Relaxed point defects in CaRh2B2 (Fddd)

Each is one defect in a periodic cell, named by the atoms that it adds and removes. Nearby atoms may have rearranged, and its site needn't be the most stable one. Unless it was free, the lattice is the bulk crystal's, which may come from another functional.

One Ca vacancy (B24Ca11Rh24), relaxed in r2SCAN:
59
Lattice="-8.8838 0 5.2576 -17.7675 0 0 -5.9225 -9.2252 0" pbc="T T T"
Rh -12.589 -5.77 0.042
Rh -9.62 -1.149 0.042
Rh -18.489 -5.779 0.051
Rh -6.657 -5.771 0.083
Rh -15.552 -1.148 0.083
Rh -3.72 -1.14 0.051
Ca -17.016 -8.076 1.316
Ca -11.116 -8.068 1.316
B -19.974 -6.448 1.309
B -14.063 -6.447 1.315
B -8.162 -6.441 1.311
B -22.945 -5.059 1.3
B -17.007 -5.102 1.303
B -11.127 -5.083 1.329
Ca -19.988 -3.459 1.306
Ca -14.053 -3.48 1.316
Ca -8.157 -3.439 1.316
B -17.032 -1.86 1.3
B -11.082 -1.835 1.329
B -5.203 -1.817 1.303
B -20.003 -0.471 1.309
B -14.047 -0.477 1.311
B -8.146 -0.472 1.315
Rh -21.48 -5.778 2.537
Rh -18.497 -1.141 2.537
Rh -15.542 -5.77 2.585
Rh -9.639 -5.771 2.577
Rh -12.57 -1.147 2.577
Rh -6.667 -1.148 2.585
Rh -25.904 -8.071 2.676
Rh -19.995 -8.073 2.676
Rh -14.066 -8.072 2.68
Rh -17.044 -3.473 2.674
Rh -11.105 -3.459 2.704
Rh -22.933 -3.445 2.674
Ca -24.383 -5.82 3.826
Ca -15.594 -1.099 3.826
B -24.41 -8.75 3.92
B -18.51 -8.717 3.941
B -27.39 -7.428 3.941
B -21.489 -7.394 3.92
Ca -18.516 -5.764 3.944
B -21.422 -4.168 3.897
B -9.616 -4.144 3.945
B -18.555 -2.751 3.897
B -12.593 -2.775 3.945
Ca -21.46 -1.155 3.944
B -12.606 -8.752 3.964
B -15.526 -7.392 3.964
B -15.605 -4.164 3.982
B -24.372 -2.755 3.982
Ca -12.624 -5.819 4.05
Ca -9.585 -1.1 4.05
Rh -28.877 -8.075 5.203
Rh -22.95 -8.072 5.206
Rh -17.023 -8.069 5.203
Rh -25.886 -3.482 5.188
Rh -19.988 -3.459 5.209
Rh -14.091 -3.437 5.188
